Relaxed structures from a DFT study of Mn on Ga's site at the P core of the 30° Shockley partial in GaP (F-43m)

They can include metastable forms and reference structures, such as a clean host or a free molecule. Learned potentials proposed many of the starting structures, and made any amorphous part.

The defect in the dipole's cell (Ga287MnP288, charge -1, net moment 5 μB), relaxed in r2SCAN:
576
Lattice="20.6184 -18.908 0.9328 19.5518 18.908 -0.8187 0 0 15.4207" pbc="T T T"
P 12.014 9.046 -0.35
Ga 27.62 9.83 -0.271
P 16.526 5.888 -0.183
Ga 25.438 6.671 -0.195
P 18.737 9.029 -0.158
P 25.41 9.027 -0.197
Ga 14.259 9.823 -0.228
P 14.286 12.19 -0.2
Ga 23.282 3.528 -0.094
P 23.22 5.886 -0.146
Ga 18.756 6.668 -0.147
Ga 20.964 9.812 -0.149
P 20.968 12.172 -0.113
Ga 16.529 12.97 -0.126
Ga 23.189 12.958 -0.138
P 23.211 15.317 -0.062
P 16.593 15.331 -0.04
Ga 18.835 16.133 -0.013
P 12.44 -0.486 0.136
Ga 14.577 0.367 0.053
Ga 25.827 -2.745 0.227
Ga 12.505 -2.809 0.305
P 30.427 -3.447 0.387
Ga 10.315 -6.052 0.463
Ga 30.409 -5.834 0.477
P 10.349 -3.745 0.482
P 8.069 -6.74 0.579
Ga 5.865 -2.789 0.7
Ga 32.695 -2.701 0.826
P 5.884 -0.415 0.857
Ga 3.747 0.424 0.948
P 39.644 -0.407 1.065
Ga 37.441 0.395 1.121
P 32.87 -0.355 1.23
P 4.057 2.773 1.158
Ga 6.335 3.537 1.215
P 6.386 5.903 1.317
Ga 33.165 3.604 1.443
P 33.201 5.953 1.479
Ga 8.641 6.663 1.488
P 10.976 2.678 1.595
P 30.953 2.887 1.609
P 13.155 5.884 1.646
Ga 28.758 6.729 1.613
P 28.743 9.074 1.636
Ga 10.894 9.86 1.552
P 9.194 -0.618 1.687
Ga 13.2 3.514 1.709
P 26.558 5.901 1.724
Ga 15.392 6.67 1.73
P 15.383 9.035 1.712
Ga 24.298 9.809 1.739
P 17.715 2.743 1.829
P 24.404 2.747 1.837
Ga 19.938 3.526 1.843
Ga 26.613 3.539 1.776
P 19.88 5.885 1.788
Ga 22.104 6.667 1.782
P 22.077 9.026 1.774
Ga 17.618 9.816 1.767
P 17.636 12.18 1.804
P 24.292 12.165 1.772
Ga 19.866 12.967 1.824
P 28.888 -0.39 1.881
Ga 24.533 0.388 1.934
P 19.917 15.329 1.908
Ga 22.144 16.129 1.892
P 15.652 -0.404 2.026
P 22.323 -0.404 1.968
Ga 11.309 0.346 1.983
Ga 17.856 0.387 1.987
P 18.011 -16.144 2.122
Ga 20.235 -15.345 2.091
P 20.233 -3.545 2.104
Ga 15.776 -2.76 2.135
Ga 22.456 -2.761 2.106
P 20.298 -12.984 2.165
Ga 15.864 -12.183 2.223
Ga 22.53 -12.199 2.174
P 15.868 -9.828 2.246
P 22.551 -9.836 2.201
Ga 24.788 -9.053 2.243
Ga 18.089 -9.044 2.203
P 18.067 -6.687 2.186
P 24.779 -6.69 2.217
Ga 20.29 -5.903 2.17
P 13.581 -3.585 2.238
P 26.974 -3.534 2.196
Ga 29.205 -2.708 2.237
Ga 30.941 0.629 2.241
Ga 13.618 -5.933 2.273
Ga 27.015 -5.896 2.285
Ga 9.19 -2.9 2.339
P 29.278 -9.861 2.387
Ga 11.419 -9.076 2.377
P 11.406 -6.73 2.408
P 31.533 -6.666 2.44
Ga 6.955 -5.964 2.52
P 6.971 -3.617 2.575
Ga 33.786 -5.911 2.65
P 33.84 -3.548 2.735
Ga 7.208 0.378 2.661
Ga 36.105 -2.778 2.828
P 2.721 -0.409 2.878
Ga 0.528 0.403 2.927
P 36.339 -0.418 3.031
Ga 34.146 0.363 3.127
P 7.494 2.706 3.135
P 34.248 2.754 3.328
P 9.772 5.831 3.446
Ga 32.097 6.721 3.428
Ga 9.782 3.434 3.451
Ga 29.886 3.696 3.549
P 29.858 6.019 3.542
Ga 12.01 6.657 3.548
P 12.013 9.041 3.506
Ga 14.256 9.824 3.628
Ga 27.633 9.834 3.582
P 14.344 2.735 3.686
P 27.726 2.758 3.696
Ga 16.58 3.522 3.738
P 16.524 5.885 3.674
P 23.228 5.89 3.707
Ga 18.756 6.667 3.709
Ga 25.445 6.681 3.657
P 18.739 9.03 3.697
P 25.416 9.038 3.657
Ga 20.967 9.816 3.706
P 14.278 12.194 3.658
P 20.979 12.178 3.74
Ga 16.52 12.969 3.734
Ga 23.204 12.968 3.716
Ga 27.802 0.375 3.824
P 21.072 2.743 3.78
Ga 23.285 3.53 3.758
P 16.575 15.331 3.825
P 23.256 15.332 3.789
Ga 18.814 16.129 3.848
P 19.008 -0.404 3.905
P 25.606 -0.403 3.9
Ga 14.473 0.382 3.922
Ga 21.21 0.386 3.887
P 21.331 -16.138 4.014
Ga 23.572 -15.341 4.024
Ga 19.116 -2.761 4.024
P 12.232 -0.425 4.037
Ga 16.904 -15.35 4.067
P 16.963 -12.986 4.134
P 23.641 -12.98 4.106
Ga 19.185 -12.196 4.1
P 19.2 -9.834 4.128
Ga 21.428 -9.05 4.125
P 21.412 -6.689 4.106
Ga 16.955 -5.908 4.118
Ga 23.643 -5.908 4.129
P 16.905 -3.552 4.057
P 23.588 -3.549 4.056
Ga 12.445 -2.775 4.142
Ga 25.817 -2.754 4.089
Ga 25.886 -12.201 4.166
P 25.916 -9.832 4.184
Ga 14.762 -9.057 4.19
P 14.744 -6.708 4.183
P 28.171 -6.664 4.239
P 30.441 -3.443 4.237
P 12.547 -9.847 4.273
Ga 28.16 -9.043 4.287
Ga 10.266 -5.907 4.327
Ga 30.413 -5.832 4.33
P 10.228 -3.523 4.349
P 8.063 -6.722 4.434
Ga 5.936 -2.792 4.548
Ga 32.732 -2.732 4.669
P 6.173 -0.424 4.657
Ga 31.01 0.625 4.723
Ga 3.935 0.396 4.764
P 39.576 -0.409 4.942
Ga 37.378 0.398 5.007
P 4.089 2.76 5.003
P 33.06 -0.412 5.075
Ga 6.351 3.529 5.059
P 6.394 5.899 5.16
Ga 33.185 3.609 5.279
P 33.208 5.956 5.337
Ga 8.647 6.659 5.336
P 30.988 2.87 5.427
Ga 10.894 9.861 5.406
P 10.939 2.67 5.488
P 13.147 5.872 5.508
Ga 28.754 6.737 5.493
P 28.743 9.08 5.5
Ga 13.191 3.499 5.583
Ga 26.605 3.544 5.612
P 19.884 5.887 5.642
P 26.555 5.905 5.579
Ga 15.389 6.664 5.587
Ga 22.107 6.668 5.635
P 15.381 9.031 5.566
P 22.078 9.027 5.629
Ga 17.619 9.813 5.621
Ga 24.299 9.808 5.595
P 24.291 12.163 5.632
P 29.064 -0.339 5.727
P 17.727 2.745 5.683
P 24.398 2.747 5.693
Ga 19.948 3.528 5.697
P 17.639 12.176 5.655
Ga 19.87 12.967 5.675
Ga 22.153 16.135 5.733
P 15.678 -0.408 5.82
P 22.305 -0.406 5.839
Ga 17.878 0.388 5.805
Ga 24.505 0.388 5.814
P 19.925 15.329 5.752
P 17.996 -16.142 5.982
Ga 20.223 -15.343 5.95
P 20.292 -12.981 6.022
Ga 22.524 -12.19 6.031
P 18.069 -6.688 6.048
Ga 20.291 -5.905 6.029
P 13.58 -3.573 6.048
P 20.234 -3.547 5.966
P 26.995 -3.515 6.047
Ga 15.782 -2.765 5.971
Ga 22.454 -2.762 5.966
Ga 11.181 0.36 6.03
Ga 15.871 -12.183 6.079
P 15.873 -9.83 6.109
P 22.551 -9.828 6.056
Ga 18.091 -9.045 6.062
Ga 24.788 -9.045 6.099
P 24.785 -6.68 6.072
Ga 13.621 -5.928 6.107
Ga 27.024 -5.88 6.138
Ga 29.234 -2.675 6.085
P 29.28 -9.864 6.237
Ga 11.421 -9.079 6.201
P 11.411 -6.733 6.202
P 31.53 -6.665 6.296
Ga 6.954 -5.97 6.387
Ga 9.164 -2.888 6.393
Ga 33.781 -5.909 6.515
P 6.953 -3.624 6.468
P 33.827 -3.545 6.614
Ga 36.088 -2.767 6.696
P 2.763 -0.401 6.665
Ga 0.561 0.403 6.733
Ga 7.086 0.407 6.7
P 36.267 -0.403 6.93
P 7.463 2.739 7.012
P 9.162 -0.595 7.069
Ga 34.058 0.421 7.05
P 34.236 2.786 7.195
Ga 9.766 3.461 7.34
P 9.765 5.85 7.305
Ga 32.089 6.728 7.283
Ga 29.893 3.593 7.384
P 29.873 5.951 7.388
Ga 12.009 6.665 7.408
P 12.015 9.046 7.359
Ga 27.623 9.832 7.44
P 14.373 2.74 7.543
P 27.708 2.775 7.542
P 16.533 5.895 7.53
Ga 25.44 6.673 7.515
P 25.412 9.031 7.513
Ga 14.26 9.823 7.483
P 14.286 12.19 7.51
Ga 27.879 0.422 7.619
P 21.07 2.742 7.639
Ga 16.596 3.536 7.592
Ga 23.285 3.53 7.616
P 23.222 5.889 7.565
Ga 18.763 6.673 7.563
P 18.74 9.033 7.553
Ga 20.967 9.815 7.561
P 20.971 12.176 7.597
Ga 16.529 12.97 7.585
Ga 23.193 12.961 7.572
P 23.216 15.32 7.647
P 25.666 -0.391 7.729
Ga 21.184 0.383 7.749
P 16.593 15.331 7.67
Ga 18.835 16.132 7.698
P 12.478 -0.443 7.825
P 18.975 -0.401 7.764
Ga 14.632 0.393 7.752
P 21.34 -16.139 7.859
Ga 16.903 -15.346 7.931
Ga 23.581 -15.344 7.868
P 16.889 -3.547 7.912
P 23.598 -3.542 7.911
Ga 19.103 -2.758 7.879
Ga 25.827 -2.745 7.938
P 16.963 -12.983 7.994
P 23.644 -12.982 7.952
Ga 19.185 -12.195 7.96
Ga 25.89 -12.208 8.015
P 19.204 -9.834 7.985
P 25.917 -9.837 8.036
Ga 14.751 -9.051 8.043
Ga 21.431 -9.047 7.983
P 14.728 -6.697 8.035
P 21.418 -6.687 7.963
Ga 16.945 -5.904 7.973
Ga 23.648 -5.903 7.984
Ga 12.501 -2.807 7.992
P 12.528 -9.824 8.131
Ga 28.158 -9.042 8.136
P 28.167 -6.664 8.092
P 30.426 -3.446 8.096
Ga 10.321 -6.053 8.173
Ga 30.408 -5.833 8.186
P 10.351 -3.74 8.186
P 8.073 -6.736 8.29
Ga 5.87 -2.786 8.412
Ga 32.695 -2.7 8.536
P 5.916 -0.41 8.555
Ga 3.767 0.424 8.65
P 39.644 -0.407 8.778
Ga 37.441 0.395 8.833
P 32.869 -0.354 8.941
P 4.061 2.775 8.867
Ga 6.335 3.543 8.933
P 6.386 5.909 9.024
Ga 33.164 3.604 9.154
P 33.201 5.953 9.191
Ga 8.638 6.681 9.192
P 9.234 -0.594 9.333
P 10.984 2.699 9.321
P 30.953 2.887 9.32
Ga 28.759 6.732 9.324
P 28.744 9.077 9.347
Ga 10.895 9.865 9.261
Ga 13.211 3.527 9.433
P 13.161 5.894 9.359
P 26.559 5.903 9.435
Ga 15.398 6.676 9.443
P 15.386 9.041 9.423
P 17.724 2.747 9.544
P 24.405 2.748 9.548
Ga 26.614 3.54 9.487
P 19.885 5.889 9.499
Ga 22.107 6.671 9.493
P 22.081 9.031 9.485
Ga 17.622 9.82 9.478
Ga 24.302 9.814 9.45
P 17.638 12.183 9.514
P 24.299 12.171 9.482
Ga 19.869 12.97 9.535
P 28.888 -0.389 9.592
Ga 24.534 0.389 9.646
Ga 19.945 3.53 9.555
P 19.921 15.331 9.617
Ga 22.149 16.131 9.603
P 15.67 -0.399 9.726
P 22.323 -0.403 9.681
Ga 11.344 0.368 9.695
Ga 17.87 0.391 9.69
P 18.012 -16.144 9.834
Ga 20.235 -15.345 9.802
P 20.234 -3.544 9.816
Ga 15.778 -2.757 9.839
Ga 22.457 -2.76 9.818
P 20.298 -12.984 9.876
Ga 15.865 -12.183 9.935
Ga 22.53 -12.198 9.886
P 22.551 -9.835 9.912
Ga 18.089 -9.044 9.915
P 18.068 -6.687 9.899
P 24.779 -6.689 9.928
Ga 20.291 -5.902 9.881
P 13.579 -3.569 9.933
P 26.973 -3.534 9.906
Ga 29.205 -2.708 9.948
P 15.869 -9.828 9.959
Ga 24.788 -9.052 9.954
Ga 13.617 -5.921 9.974
Ga 27.015 -5.895 9.995
Ga 9.202 -2.877 10.042
Ga 30.94 0.629 9.953
P 29.277 -9.849 10.088
Ga 11.419 -9.067 10.089
P 11.405 -6.718 10.123
P 31.534 -6.662 10.148
Ga 6.962 -5.955 10.232
P 6.982 -3.604 10.284
Ga 33.787 -5.909 10.36
P 33.84 -3.547 10.445
Ga 7.235 0.399 10.359
Ga 36.105 -2.777 10.539
P 2.738 -0.407 10.583
Ga 0.54 0.402 10.634
P 36.338 -0.418 10.742
Ga 34.146 0.363 10.838
P 7.509 2.724 10.842
P 34.249 2.754 11.038
P 9.768 5.871 11.139
Ga 32.097 6.724 11.139
Ga 9.795 3.489 11.177
P 12.017 9.053 11.214
Ga 29.886 3.697 11.259
P 29.858 6.02 11.252
Ga 12.013 6.672 11.261
Ga 14.259 9.831 11.339
Ga 27.635 9.841 11.293
P 14.349 2.743 11.4
P 27.726 2.758 11.407
P 16.528 5.891 11.386
P 23.229 5.891 11.418
Ga 18.758 6.671 11.419
Ga 25.446 6.684 11.368
P 18.741 9.034 11.407
P 25.418 9.042 11.367
Ga 20.969 9.819 11.416
P 14.28 12.199 11.368
Ga 16.523 12.972 11.444
Ga 23.207 12.971 11.427
Ga 27.801 0.375 11.536
P 21.072 2.744 11.493
Ga 16.578 3.528 11.45
Ga 23.286 3.531 11.47
P 20.982 12.181 11.45
P 16.578 15.333 11.535
P 23.262 15.336 11.499
P 19.001 -0.401 11.619
P 25.605 -0.404 11.612
Ga 14.474 0.382 11.612
Ga 21.205 0.386 11.599
Ga 18.817 16.131 11.557
P 21.334 -16.138 11.723
Ga 23.575 -15.342 11.735
Ga 19.11 -2.758 11.734
P 12.265 -0.395 11.714
Ga 16.904 -15.349 11.778
P 16.963 -12.985 11.846
P 23.644 -12.98 11.816
Ga 19.185 -12.196 11.812
P 19.2 -9.833 11.839
Ga 21.428 -9.049 11.836
P 21.412 -6.689 11.818
Ga 16.952 -5.903 11.827
Ga 23.643 -5.908 11.841
P 16.9 -3.548 11.767
P 23.588 -3.549 11.768
Ga 25.816 -2.754 11.801
Ga 12.45 -2.732 11.838
Ga 25.889 -12.201 11.878
P 25.917 -9.832 11.895
Ga 14.76 -9.049 11.898
P 14.739 -6.697 11.889
P 28.172 -6.663 11.949
P 30.442 -3.442 11.947
P 12.547 -9.842 11.983
Ga 28.161 -9.042 11.997
Ga 10.264 -5.874 12.04
Ga 30.414 -5.831 12.04
P 8.067 -6.713 12.145
P 10.227 -3.483 12.068
Ga 5.944 -2.786 12.26
Ga 32.732 -2.732 12.379
P 6.199 -0.421 12.363
Ga 31.009 0.625 12.434
Ga 3.953 0.395 12.472
P 39.581 -0.408 12.647
Ga 37.381 0.398 12.715
P 4.092 2.76 12.712
P 33.06 -0.411 12.785
Ga 6.355 3.525 12.773
P 6.399 5.897 12.87
Ga 33.185 3.61 12.989
P 33.208 5.957 13.046
Ga 8.65 6.665 13.048
P 10.92 2.706 13.137
P 30.988 2.871 13.137
Ga 10.895 9.864 13.117
P 13.153 5.885 13.215
Ga 28.754 6.739 13.203
P 28.742 9.082 13.21
Ga 13.151 3.509 13.278
Ga 26.604 3.544 13.323
P 26.554 5.906 13.29
Ga 15.389 6.672 13.297
Ga 22.105 6.667 13.346
P 15.385 9.038 13.276
P 22.076 9.025 13.339
Ga 17.621 9.817 13.332
Ga 24.297 9.806 13.306
P 24.288 12.16 13.343
P 29.064 -0.34 13.437
P 17.721 2.744 13.395
P 24.397 2.747 13.404
Ga 19.942 3.526 13.409
P 19.882 5.886 13.353
P 17.641 12.18 13.366
Ga 19.872 12.969 13.385
Ga 22.156 16.136 13.443
P 15.658 -0.404 13.536
Ga 17.859 0.386 13.52
Ga 24.502 0.388 13.525
P 19.927 15.331 13.462
P 22.3 -0.406 13.551
P 17.998 -16.141 13.692
Ga 20.225 -15.343 13.66
P 20.294 -12.981 13.732
Ga 22.526 -12.191 13.742
Ga 20.288 -5.903 13.74
P 20.229 -3.545 13.677
Ga 15.769 -2.758 13.681
Ga 22.451 -2.762 13.676
Mn 11.105 0.354 13.719
Ga 15.87 -12.179 13.788
P 15.87 -9.825 13.817
P 22.552 -9.829 13.767
Ga 18.09 -9.042 13.772
Ga 24.79 -9.046 13.811
P 18.065 -6.685 13.758
P 24.786 -6.681 13.783
Ga 13.616 -5.912 13.815
Ga 27.025 -5.883 13.85
P 13.567 -3.561 13.756
P 26.996 -3.516 13.758
Ga 29.234 -2.676 13.796
P 29.281 -9.859 13.948
Ga 11.419 -9.07 13.91
P 11.407 -6.724 13.91
P 31.531 -6.662 14.006
Ga 6.95 -5.97 14.097
Ga 9.15 -2.855 14.132
Ga 33.782 -5.907 14.226
P 6.949 -3.629 14.179
P 33.828 -3.544 14.324
Ga 36.089 -2.766 14.406
P 2.767 -0.4 14.37
Ga 0.564 0.402 14.439
Ga 7.082 0.385 14.437
P 36.269 -0.402 14.638
P 7.458 2.728 14.721
Ga 34.059 0.421 14.76
P 9.135 -0.594 14.866
P 34.236 2.786 14.904
Ga 9.768 3.454 15.002
P 9.761 5.849 15.018
Ga 32.089 6.729 14.991
Ga 29.893 3.594 15.094
P 29.873 5.952 15.098
Ga 12.005 6.664 15.112
P 14.348 2.725 15.239
Ga 27.878 0.421 15.329
P 21.066 2.74 15.349
P 27.708 2.774 15.252
Ga 16.57 3.525 15.297
P 25.665 -0.392 15.438
P 18.963 -0.401 15.479
Ga 21.175 0.382 15.462
P 21.342 -16.139 15.569
Ga 16.904 -15.345 15.64
Ga 23.583 -15.345 15.577
P 16.882 -3.544 15.622
P 23.597 -3.543 15.62
Ga 19.096 -2.757 15.59
P 16.963 -12.982 15.703
P 23.647 -12.983 15.662
Ga 19.185 -12.195 15.669
Ga 25.894 -12.212 15.724
P 19.203 -9.833 15.694
P 25.918 -9.84 15.747
Ga 21.431 -9.047 15.692
P 14.723 -6.691 15.744
P 21.417 -6.687 15.672
Ga 16.94 -5.901 15.684
Ga 23.648 -5.903 15.694
P 12.527 -9.824 15.837
Ga 14.748 -9.046 15.752
P 28.169 -6.667 15.805
Ga 28.161 -9.047 15.851
